Relaxed structures from a DFT study of the gas-phase insertion WOCl4 + SiCl2 → WO(SiCl3)Cl3

They can include metastable forms and fragments. Learned potentials proposed many of the starting structures.

A free molecule (6 Cl, 1 O, 1 Si and 1 W atoms, singlet), relaxed in ωB97X-D3(BJ):
9
pbc="F F F"
W 0.971 0.787 0.179
Cl 1.159 0.225 -2.005
Cl 3.212 0.521 0.533
Cl 0.467 0.113 2.28
Cl -2.596 -0.459 1.203
Si -1.136 -0.639 -0.201
Cl -0.373 -2.532 -0.139
Cl -2.088 -0.359 -1.976
O 0.382 2.344 0.125

The reactants' complex (6 Cl, 1 O, 1 Si and 1 W atoms, singlet), relaxed in ωB97X-D3(BJ):
9
pbc="F F F"
W -0.691 -0.283 0.913
Cl 1.689 -0.463 0.458
Cl -2.888 0.164 0.721
Cl -0.192 1.842 1.547
Cl -0.849 -2.173 -0.362
O -0.635 -1.011 2.406
Cl 2.65 1.367 -2.158
Si 1.4 -0.285 -1.973
Cl -0.483 0.841 -1.551
